Relaxed point defects in GeCd2S4 (I-4)

Each is one defect in a periodic cell, named by the atoms that it adds and removes. Nearby atoms may have rearranged, and its site needn't be the most stable one. Unless it was free, the lattice is the bulk crystal's, which may come from another functional.

S in place of one Cd atom (Cd15Ge8S33, charge +1, atomic moments summing to 0.7 μB), loosely relaxed in r2SCAN:
56
Lattice="-10.9913 0 0 0 -10.9913 0 -5.4956 -5.4956 11.0986" pbc="T T T"
Cd -8.222 -2.778 0.044
Ge -5.53 -0.037 0.049
Ge -5.463 -5.455 0.06
Cd -2.783 -2.727 0.08
S -9.72 -9.643 1.149
S -1.174 -6.942 1.251
S -4.167 -9.938 1.443
S -6.83 -6.568 1.427
S -9.618 -4.434 1.447
S -6.926 -1.082 1.442
S -1.343 -1.062 1.417
S -4.088 -4.413 1.479
S -10.926 -8.314 2.193
Cd -5.498 -8.244 2.836
Cd -10.988 -2.744 2.822
Cd -5.516 -2.739 2.834
S -9.355 -12.356 4.18
S -3.867 -12.358 4.207
S -12.805 -9.667 4.238
S -7.154 -9.593 4.205
S -3.868 -6.867 4.204
S -9.214 -6.78 4.231
S -12.657 -4.103 4.169
S -7.165 -4.106 4.215
Cd -11.013 -10.916 5.527
Cd -11.015 -5.551 5.523
Ge -13.727 -13.722 5.577
Ge -8.283 -13.725 5.588
Cd -5.521 -10.976 5.608
Ge -2.801 -8.252 5.601
Ge -8.221 -8.206 5.596
Cd -5.507 -5.491 5.602
S -9.675 -3.835 6.941
S -6.892 -12.667 6.981
S -12.334 -12.643 6.951
S -9.617 -9.305 6.958
S -4.174 -9.303 7.026
S -12.372 -7.184 6.965
S -6.841 -7.167 7.023
S -4.109 -3.817 6.965
Cd -13.664 -10.925 8.244
Cd -8.344 -5.545 8.241
Cd -8.262 -10.979 8.28
Cd -13.727 -5.498 8.266
S -6.649 -15.159 9.602
S -15.338 -12.318 9.619
S -12.06 -15.178 9.692
S -9.896 -12.304 9.737
S -15.348 -6.857 9.741
S -6.654 -9.682 9.817
S -12.065 -9.616 9.75
S -9.91 -6.878 9.764
Cd -13.532 -13.549 10.901
Cd -8.414 -13.931 10.957
Ge -5.61 -5.542 10.989
Ge -16.358 -10.979 11.051

Cd in place of one S atom (Cd17Ge8S31, charge +2), relaxed in r2SCAN:
56
Lattice="-10.9913 0 0 0 -10.9913 0 -5.4956 -5.4956 11.0986" pbc="T T T"
Ge -10.78 -11.02 0.258
S -1.439 -6.553 1.305
S -4.083 -4.32 1.342
S -6.841 -1.182 1.283
S -4.146 -9.905 1.374
S -6.816 -6.49 1.373
S -9.627 -4.447 1.392
S -1.359 -1.115 1.464
Cd -8.827 -10.729 2.21
Cd -5.455 -8.184 2.679
Cd -11.15 -2.918 2.731
Cd -5.447 -2.781 2.81
Cd -11.29 -7.854 3.059
S -7.22 -9.538 4.039
S -3.816 -12.379 4.136
S -12.708 -9.585 4.131
S -3.881 -6.855 4.133
S -7.193 -4.069 4.11
S -9.546 -12.444 4.175
S -9.362 -6.776 4.153
S -12.695 -4.191 4.259
Cd -5.496 -10.981 5.438
Ge -8.338 -8.198 5.534
Ge -2.813 -8.212 5.546
Cd -5.546 -5.474 5.507
Ge -8.215 -13.713 5.551
Cd -11.132 -10.975 5.597
Ge -2.8 -2.77 5.583
Cd -10.994 -5.433 5.706
S -6.872 -12.557 6.878
S -9.66 -9.338 6.894
S -4.205 -9.314 6.886
S -6.891 -7.182 6.882
S -4.203 -3.839 6.949
S -12.422 -12.673 6.98
S -12.426 -7.169 6.954
S -9.516 -3.816 6.997
Cd -13.799 -10.935 8.24
Cd -8.263 -10.963 8.306
Cd -13.892 -5.564 8.297
Cd -8.062 -5.451 8.392
S -12.052 -9.649 9.618
S -9.875 -6.793 9.646
S -12.177 -15.181 9.656
S -9.878 -12.36 9.701
S -15.433 -12.336 9.66
S -6.6 -9.611 9.669
S -15.425 -6.913 9.779
S -6.41 -15.174 9.889
Cd -13.457 -13.365 10.752
Ge -10.965 -16.443 11.033
Cd -8.205 -13.801 11.024
Cd -13.764 -8.384 10.969
Cd -8.198 -8.152 11.047
Ge -5.512 -10.959 11.071
Ge -10.914 -10.929 11.06

Cd in place of one S atom (Cd17Ge8S31, charge +4), relaxed in r2SCAN:
56
Lattice="-10.9913 0 0 0 -10.9913 0 -5.4956 -5.4956 11.0986" pbc="T T T"
S -6.807 -1.305 1.209
S -1.459 -6.647 1.255
S -1.356 -1.033 1.329
S -4.138 -9.931 1.393
S -6.827 -6.472 1.409
S -9.668 -4.509 1.409
S -4.059 -4.401 1.406
Cd -5.306 -8.063 2.632
Cd -11.135 -2.888 2.641
Cd -5.392 -2.838 2.857
Cd -7.967 -11.152 3.032
Cd -11.358 -7.796 3.139
S -3.83 -12.316 4.126
S -9.329 -6.803 4.135
S -7.236 -4.051 4.12
S -12.762 -9.563 4.16
S -3.833 -6.776 4.2
S -12.711 -4.106 4.162
S -9.646 -12.455 4.261
S -6.91 -9.353 4.276
Ge -2.785 -13.701 5.543
Cd -5.569 -5.446 5.526
Ge -8.255 -13.743 5.596
Ge -2.819 -8.18 5.6
Ge -8.329 -8.142 5.615
Cd -11.031 -5.414 5.571
Cd -5.359 -10.996 5.657
Cd -11.193 -10.868 5.665
S -6.904 -12.59 6.909
S -9.647 -9.312 6.934
S -12.358 -7.14 6.943
S -4.201 -3.768 6.904
S -12.419 -12.652 6.977
S -4.168 -9.237 7.021
S -6.912 -7.1 6.96
S -9.698 -3.735 6.958
Cd -13.756 -5.409 8.128
Cd -8.393 -5.475 8.192
Cd -8.27 -10.964 8.314
Cd -13.782 -10.945 8.272
S -6.58 -15.156 9.562
S -12.046 -9.631 9.64
S -15.266 -6.896 9.641
S -12.14 -15.149 9.665
S -15.439 -12.377 9.655
S -9.922 -12.337 9.687
S -6.591 -9.609 9.674
S -9.926 -6.841 9.678
Ge -5.847 -5.87 10.644
Cd -13.403 -13.304 10.727
Ge -10.964 -16.428 11.034
Cd -8.301 -13.822 10.986
Cd -13.812 -8.511 11.014
Cd -8.314 -8.29 11.021
Ge -5.541 -11.016 11.054
Ge -10.932 -10.927 11.087

Cd in place of one S atom (Cd17Ge8S31, charge +3, atomic moments summing to 0.6 μB), relaxed in r2SCAN:
56
Lattice="-10.9913 0 0 0 -10.9913 0 -5.4956 -5.4956 11.0986" pbc="T T T"
S -6.814 -1.318 1.187
S -1.464 -6.607 1.267
S -4.056 -4.369 1.347
S -4.151 -9.919 1.376
S -6.839 -6.464 1.391
S -9.662 -4.459 1.379
S -1.388 -1.034 1.36
Cd -5.326 -8.064 2.613
Cd -11.19 -2.86 2.603
Cd -5.392 -2.848 2.829
Cd -8.041 -11.153 2.961
Cd -11.347 -7.814 3.103
S -3.831 -12.351 4.137
S -12.757 -9.572 4.139
S -9.337 -6.809 4.131
S -7.214 -4.064 4.124
S -6.941 -9.379 4.238
S -3.846 -6.791 4.189
S -12.695 -4.131 4.176
S -9.644 -12.491 4.264
Cd -5.56 -5.452 5.547
Ge -8.244 -13.761 5.601
Ge -2.78 -13.738 5.555
Cd -5.376 -11.004 5.625
Cd -11.195 -10.895 5.642
Ge -8.333 -8.155 5.601
Ge -2.811 -8.189 5.582
Cd -11.017 -5.417 5.596
S -6.901 -12.587 6.905
S -9.654 -9.333 6.915
S -12.366 -7.148 6.932
S -6.908 -7.132 6.946
S -4.178 -3.803 6.93
S -12.416 -12.665 6.975
S -4.163 -9.258 6.993
S -9.642 -3.788 6.982
Cd -13.835 -5.529 8.223
Cd -13.782 -10.959 8.27
Cd -8.286 -10.982 8.323
Cd -8.275 -5.483 8.301
S -6.578 -15.135 9.626
S -12.071 -9.621 9.623
S -15.451 -6.922 9.6
S -12.175 -15.174 9.658
S -15.44 -12.371 9.656
S -9.941 -12.345 9.69
S -6.603 -9.626 9.659
S -9.936 -6.846 9.658
Cd -13.434 -13.342 10.744
Cd -13.89 -8.42 10.893
Ge -10.965 -16.433 11.019
Cd -8.261 -13.811 10.963
Cd -8.231 -8.193 11.022
Ge -5.484 -5.523 11.017
Ge -5.535 -10.998 11.055
Ge -10.948 -10.909 11.065

Cd in place of one S atom (Cd17Ge8S31, charge +1, atomic moments summing to 0.6 μB), relaxed in r2SCAN:
56
Lattice="-10.9913 0 0 0 -10.9913 0 -5.4956 -5.4956 11.0986" pbc="T T T"
Ge -5.484 -5.487 0.008
Ge -0.042 -5.51 0.01
Cd -8.38 -8.147 0.228
S -6.946 -1.131 1.314
S -4.182 -9.912 1.395
S -1.316 -6.684 1.416
S -9.658 -4.407 1.388
S -4.124 -4.342 1.362
S -1.397 -1.096 1.352
S -6.847 -6.509 1.459
Cd -8.798 -10.402 2.168
Cd -10.737 -8.267 2.654
Cd -5.431 -8.17 2.743
Cd -11.125 -2.801 2.699
Cd -5.483 -2.738 2.795
S -9.483 -12.351 4.103
S -3.825 -12.35 4.12
S -12.567 -9.501 4.059
S -7.179 -4.058 4.129
S -7.082 -9.547 4.196
S -9.291 -6.821 4.185
S -3.849 -6.835 4.175
S -12.697 -4.133 4.155
Ge -8.246 -13.677 5.511
Cd -11.1 -10.936 5.549
Ge -13.685 -8.2 5.512
Cd -11.006 -5.462 5.522
Cd -5.538 -5.478 5.549
Ge -2.771 -2.745 5.536
Cd -5.423 -10.996 5.563
Ge -8.263 -8.197 5.591
S -12.381 -12.657 6.922
S -6.898 -12.589 6.9
S -9.627 -9.342 6.924
S -4.045 -9.33 6.902
S -12.344 -7.118 6.933
S -9.624 -3.777 6.886
S -4.156 -3.811 6.921
S -6.881 -7.144 6.98
Cd -13.747 -11.035 8.318
Cd -8.301 -11.009 8.332
Cd -13.802 -5.511 8.272
Cd -8.259 -5.43 8.298
S -15.427 -6.967 9.579
S -6.558 -15.172 9.711
S -15.401 -12.37 9.744
S -12.067 -9.664 9.67
S -6.643 -9.661 9.714
S -9.994 -6.758 9.668
S -12.332 -15.057 9.821
S -9.895 -12.39 9.759
Cd -13.816 -8.349 10.952
Cd -8.296 -8.176 11.023
Ge -11.064 -16.392 11.064
Cd -8.198 -13.801 11.084
Ge -16.383 -5.565 11.092

Cd in place of one Ge atom (Cd17Ge7S32, charge -2), relaxed in r2SCAN:
56
Lattice="-10.9913 0 0 0 -10.9913 0 -5.4956 -5.4956 11.0986" pbc="T T T"
Cd -10.988 -10.984 0.013
Ge -10.992 -5.49 0.012
Ge -5.495 -5.491 0.007
Cd -8.273 -8.281 0.058
Cd -2.717 -2.708 0.058
S -4.151 -9.872 1.387
S -6.867 -6.565 1.384
S -1.366 -6.596 1.385
S -9.621 -4.398 1.395
S -4.12 -4.426 1.391
S -6.848 -1.129 1.375
S -9.414 -9.814 1.603
S -1.571 -1.175 1.594
Cd -10.905 -8.225 2.712
Cd -5.515 -8.223 2.746
Cd -11.073 -2.757 2.711
Cd -5.479 -2.764 2.744
S -9.353 -12.414 4.108
S -12.633 -9.559 4.108
S -3.885 -12.403 4.194
S -7.117 -9.568 4.199
S -3.884 -6.883 4.19
S -9.318 -6.843 4.2
S -12.668 -4.137 4.198
S -7.112 -4.102 4.194
Cd -10.996 -10.991 5.448
Ge -8.266 -13.73 5.537
Cd -5.505 -10.992 5.544
Ge -13.723 -8.249 5.537
Cd -10.999 -5.496 5.543
Ge -8.237 -8.219 5.576
Cd -5.5 -5.497 5.63
Ge -2.759 -2.761 5.568
S -12.371 -12.611 6.91
S -6.9 -12.62 6.912
S -9.611 -9.378 6.905
S -4.087 -9.374 6.903
S -12.336 -7.178 6.909
S -9.646 -3.825 6.902
S -6.905 -7.144 7
S -4.079 -3.854 6.985
Cd -13.721 -10.977 8.337
Cd -8.262 -11.011 8.335
Cd -13.728 -5.573 8.369
Cd -8.256 -5.419 8.372
S -6.677 -14.932 9.51
S -15.313 -7.045 9.507
S -12.092 -15.124 9.707
S -15.362 -12.327 9.725
S -9.917 -12.349 9.72
S -6.626 -9.652 9.717
S -12.066 -9.63 9.711
S -9.895 -6.852 9.715
Cd -8.212 -13.771 11.026
Cd -13.779 -8.219 11.016
Ge -10.997 -16.484 11.096

Cd in place of one Ge atom (Cd17Ge7S32, charge -1, atomic moments summing to 0.7 μB), relaxed in r2SCAN:
56
Lattice="-10.9913 0 0 0 -10.9913 0 -5.4956 -5.4956 11.0986" pbc="T T T"
Ge -5.493 -10.988 0.004
Cd -0.017 -10.973 0.019
Ge -10.988 -5.492 0.02
Cd -8.272 -8.287 0.075
Cd -2.71 -2.707 0.074
S -4.151 -9.864 1.393
S -6.867 -6.564 1.38
S -1.36 -6.605 1.388
S -9.622 -4.392 1.4
S -4.12 -4.429 1.386
S -6.838 -1.132 1.378
S -9.418 -9.857 1.631
S -1.564 -1.139 1.627
Cd -10.921 -8.234 2.739
Cd -11.05 -2.748 2.737
Cd -5.51 -8.212 2.757
Cd -5.488 -2.78 2.754
S -9.337 -12.4 4.121
S -12.645 -9.578 4.114
S -3.89 -12.406 4.188
S -7.128 -9.577 4.183
S -3.871 -6.876 4.182
S -9.311 -6.845 4.177
S -12.674 -4.129 4.178
S -7.124 -4.113 4.192
Cd -10.997 -10.993 5.461
Cd -5.505 -10.991 5.546
Ge -13.724 -8.249 5.533
Cd -10.998 -5.494 5.516
Ge -8.262 -2.743 5.54
Ge -8.245 -8.224 5.566
Cd -5.497 -5.5 5.613
Ge -2.757 -2.759 5.565
S -12.37 -12.621 6.913
S -6.895 -12.627 6.925
S -9.614 -9.369 6.907
S -4.093 -9.359 6.913
S -12.316 -7.186 6.897
S -9.666 -3.813 6.897
S -6.898 -7.152 6.985
S -4.088 -3.854 6.978
Cd -13.731 -10.992 8.327
Cd -8.251 -10.989 8.329
Cd -13.692 -5.563 8.299
Cd -8.291 -5.438 8.297
S -6.721 -14.966 9.524
S -15.28 -6.993 9.54
S -12.107 -15.134 9.717
S -15.371 -12.35 9.736
S -9.917 -12.342 9.699
S -12.072 -9.63 9.693
S -6.606 -9.628 9.728
S -9.871 -6.849 9.727
Cd -8.245 -13.746 11.042
Cd -13.751 -8.236 11.038
Ge -10.993 -10.985 11.088

Ge in place of one S atom (Cd16Ge9S31, charge -2), loosely relaxed in r2SCAN:
56
Lattice="-10.9913 0 0 0 -10.9913 0 -5.4956 -5.4956 11.0986" pbc="T T T"
Ge -5.487 -5.479 0.001
Ge -10.88 -10.916 0.143
Cd -8.335 -8.423 0.21
S -6.804 -1.172 1.315
S -1.461 -1.148 1.323
S -4.148 -9.88 1.37
S -1.373 -6.554 1.399
S -6.866 -6.535 1.358
S -9.643 -4.363 1.365
S -4.076 -4.417 1.366
Ge -9.3 -10.202 1.819
Cd -10.868 -8.333 2.589
Cd -5.522 -8.197 2.709
Cd -5.452 -2.779 2.733
Cd -11.035 -2.676 2.705
S -9.312 -12.344 4.088
S -3.867 -12.373 4.165
S -12.704 -9.485 4.153
S -7.114 -9.542 4.2
S -3.92 -6.858 4.198
S -9.378 -6.816 4.221
S -12.618 -4.076 4.181
S -7.127 -4.084 4.159
Cd -11.012 -10.915 5.382
Ge -8.279 -13.731 5.543
Ge -13.73 -13.713 5.555
Cd -5.503 -10.988 5.568
Ge -8.266 -8.178 5.559
Ge -2.81 -8.226 5.585
Cd -11.03 -5.494 5.608
Cd -5.535 -5.463 5.589
S -12.345 -12.573 6.885
S -6.884 -12.648 6.937
S -9.615 -9.358 6.899
S -4.089 -3.821 6.945
S -4.145 -9.356 6.988
S -12.439 -7.128 6.98
S -6.884 -7.147 6.978
S -9.611 -3.841 6.964
Cd -13.744 -11.017 8.348
Cd -8.261 -11.005 8.297
Cd -13.783 -5.484 8.423
Cd -8.233 -5.472 8.36
S -15.477 -6.871 9.649
S -12.045 -15.105 9.662
S -6.603 -15.149 9.708
S -9.878 -12.346 9.726
S -6.585 -9.671 9.661
S -12.081 -9.627 9.691
S -9.904 -6.876 9.666
S -15.349 -12.375 9.753
Cd -8.231 -8.267 11.024
Cd -13.807 -8.214 10.988
Ge -10.977 -5.487 11.044
Cd -8.174 -13.748 11.081
Ge -5.496 -11.009 11.094

Ge in place of one S atom (Cd16Ge9S31, charge -1, atomic moments summing to 0.5 μB), loosely relaxed in r2SCAN:
56
Lattice="-10.9913 0 0 0 -10.9913 0 -5.4956 -5.4956 11.0986" pbc="T T T"
Ge -5.496 -5.498 0.011
Ge -10.861 -0.027 0.047
Cd -8.504 -8.306 0.292
S -6.916 -1.111 1.329
S -1.432 -1.144 1.305
S -4.17 -9.896 1.381
S -1.366 -6.574 1.388
S -6.873 -6.541 1.394
S -9.653 -4.369 1.352
S -4.129 -4.376 1.379
Ge -9.34 -10.322 1.872
Cd -10.738 -8.156 2.598
Cd -5.508 -8.196 2.73
Cd -11.041 -2.7 2.714
Cd -5.516 -2.731 2.753
S -9.327 -12.397 4.149
S -3.845 -12.365 4.132
S -12.564 -9.454 4.069
S -7.108 -9.561 4.201
S -3.872 -6.861 4.164
S -9.296 -6.792 4.238
S -12.622 -4.096 4.165
S -7.126 -4.091 4.184
Cd -11.008 -10.935 5.424
Ge -2.747 -13.727 5.532
Ge -13.713 -8.219 5.521
Ge -8.252 -13.75 5.589
Cd -5.484 -11.008 5.557
Ge -8.234 -8.206 5.584
Cd -11.003 -5.467 5.595
Cd -5.505 -5.493 5.576
S -12.346 -12.604 6.87
S -9.615 -9.35 6.914
S -4.059 -9.366 6.902
S -4.1 -3.82 6.933
S -6.871 -12.641 6.962
S -6.851 -7.167 6.99
S -12.385 -7.126 6.953
S -9.592 -3.854 6.997
Cd -13.723 -11.032 8.323
Cd -8.282 -11.016 8.313
Cd -13.768 -5.49 8.36
Cd -8.216 -5.506 8.372
S -15.443 -6.933 9.589
S -6.57 -15.169 9.712
S -15.389 -12.337 9.724
S -12.065 -9.651 9.678
S -6.636 -9.633 9.669
S -9.983 -6.812 9.679
S -12.223 -15.038 9.775
S -9.878 -12.372 9.753
Cd -13.785 -8.265 10.965
Cd -8.303 -8.23 11.029
Ge -11.056 -16.418 11.064
Cd -8.175 -13.786 11.09
Ge -5.531 -10.972 11.073

Ge in place of one Cd atom (Cd15Ge9S32, charge +2), relaxed in r2SCAN:
56
Lattice="-10.9913 0 0 0 -10.9913 0 -5.4956 -5.4956 11.0986" pbc="T T T"
Ge -5.52 -11.001 0.033
Ge -0.103 -10.964 0.042
Cd -2.826 -8.315 0.017
Cd -8.179 -8.174 0.001
Ge -10.893 -5.517 0.042
Ge -5.479 -5.477 0.034
Cd -8.222 -2.768 0.03
Cd -2.784 -2.732 0.037
S -4.147 -9.937 1.444
S -6.851 -6.561 1.429
S -4.098 -4.421 1.434
S -6.9 -1.081 1.418
S -1.399 -1.077 1.444
S -1.223 -6.78 1.545
S -9.593 -4.424 1.451
S -9.761 -9.711 1.551
Ge -10.984 -8.241 2.775
Cd -5.499 -8.242 2.762
Cd -10.991 -2.747 2.773
Cd -5.501 -2.746 2.768
S -12.46 -9.459 4.001
S -9.525 -7.013 4.007
S -9.308 -12.395 4.117
S -3.833 -12.349 4.125
S -7.17 -9.629 4.109
S -3.827 -6.849 4.095
S -12.681 -4.087 4.115
S -7.167 -4.135 4.131
Ge -2.767 -13.72 5.528
Cd -10.934 -11.056 5.515
Cd -5.521 -11.025 5.497
Ge -8.274 -8.342 5.518
Ge -13.718 -8.137 5.512
Cd -5.48 -5.468 5.496
Cd -11.066 -5.429 5.521
Ge -8.238 -2.769 5.53
S -4.033 -9.367 6.809
S -6.954 -7.129 6.824
S -6.877 -12.664 6.926
S -12.371 -12.625 6.899
S -9.639 -9.366 6.93
S -12.346 -7.131 6.933
S -9.617 -3.873 6.899
S -4.119 -3.835 6.921
Cd -13.708 -10.98 8.314
Cd -8.239 -11.027 8.315
Cd -13.752 -5.467 8.315
Cd -8.275 -5.507 8.319
S -12.115 -15.128 9.747
S -6.621 -15.098 9.721
S -15.373 -12.37 9.716
S -12.079 -9.63 9.724
S -9.909 -6.851 9.731
S -9.877 -12.348 9.757
S -6.63 -9.715 9.83
S -15.37 -6.773 9.831

One interstitial Cd atom (Cd33Ge16S64, charge +2), relaxed in r2SCAN:
113
Lattice="10.9913 10.9913 0 -10.9913 10.9913 0 0 10.9913 11.0986" pbc="T T T"
Ge 0.001 5.494 0.013
Cd -2.74 8.23 0.012
Cd 8.246 13.742 0.01
Ge 5.495 16.484 0.006
S 4.089 9.936 1.347
S 1.404 12.048 1.345
S -1.228 15.162 1.273
S -4.261 17.819 1.28
S -1.369 4.407 1.398
S -4.133 6.585 1.393
S 1.366 6.592 1.396
S -6.874 9.881 1.406
S -1.363 9.903 1.389
S -4.147 12.034 1.398
S -9.614 12.109 1.402
S 6.855 12.081 1.383
S -6.861 15.412 1.407
S 4.129 15.391 1.394
S 1.373 17.57 1.396
S -1.346 20.944 1.399
Cd -5.641 13.597 2.687
Cd 0.147 19.374 2.684
Cd -0.009 8.238 2.774
Cd 5.509 13.746 2.771
Cd 10.982 13.75 2.782
Cd -2.746 16.48 2.778
Cd 5.504 19.224 2.781
Cd 5.352 8.391 2.87
Cd 0.143 13.593 2.871
S -1.653 6.883 4.164
S -3.838 9.611 4.156
S 1.64 9.622 4.152
S -7.182 12.335 4.214
S -1.66 12.374 4.164
S 3.868 12.364 4.155
S -9.329 15.101 4.164
S 1.714 15.087 4.153
S 7.16 15.103 4.156
S -7.198 17.891 4.166
S 3.844 17.875 4.172
S -3.826 20.608 4.152
S 1.697 20.638 4.205
S -1.647 23.366 4.167
S -4.075 14.972 4.284
S -1.42 18.003 4.278
Ge -2.75 8.244 5.547
Cd 5.51 16.484 5.542
Cd 10.987 16.481 5.542
Ge 2.703 8.268 5.569
Cd 0.01 10.972 5.58
Ge -2.707 13.691 5.61
Ge 2.795 13.714 5.564
Ge 2.779 19.238 5.574
Ge -2.791 19.281 5.6
Cd -5.496 21.996 5.579
Cd -0.006 21.992 5.565
Cd 5.513 21.962 5.568
Ge -2.746 24.729 5.55
Ge 2.715 24.722 5.573
Cd 0.167 16.42 5.654
Cd -5.657 16.549 5.663
S -1.391 9.339 6.946
S 1.393 12.65 6.938
S 4.136 14.832 6.948
S -1.386 14.866 6.942
S -4.111 18.118 6.945
S 6.872 18.151 6.943
S -6.89 20.33 6.939
S -1.376 25.817 6.942
S -4.111 12.655 6.97
S -6.913 14.804 6.989
S -9.633 18.144 6.953
S 1.413 18.167 6.991
S -1.388 20.319 6.959
S 4.132 20.33 6.968
S -4.107 23.637 6.95
S 1.359 23.635 6.971
Cd -2.728 11.001 8.329
Cd -8.254 16.504 8.327
Cd 2.763 16.468 8.329
Cd 8.249 16.492 8.268
Cd -8.238 21.991 8.329
Cd -2.765 21.97 8.325
Cd 2.747 21.981 8.325
Cd -2.747 16.489 8.386
S -1.085 12.38 9.7
S -4.405 15.117 9.714
S 1.103 15.132 9.714
S -6.585 17.845 9.701
S 4.418 17.85 9.692
S -1.078 17.857 9.711
S -9.888 20.634 9.723
S -4.398 20.597 9.71
S 1.099 20.601 9.689
S 6.569 20.647 9.671
S -6.579 23.343 9.717
S -1.062 23.317 9.659
S 4.405 23.367 9.678
S -4.361 26.124 9.721
S 1.092 26.116 9.693
S -1.109 28.846 9.706
Cd 8.316 19.393 10.996
Cd -2.808 24.562 10.994
Ge 0.053 27.521 11.048
Ge 0.026 11.037 11.091
Cd 2.74 13.737 11.081
Ge 5.453 16.447 11.055
Cd -8.218 19.237 11.075
Cd 2.735 19.218 11.085
Ge -5.518 21.937 11.091
Ge 0.005 21.952 11.081
Ge 5.489 22.011 11.079
Cd 2.769 24.735 11.085
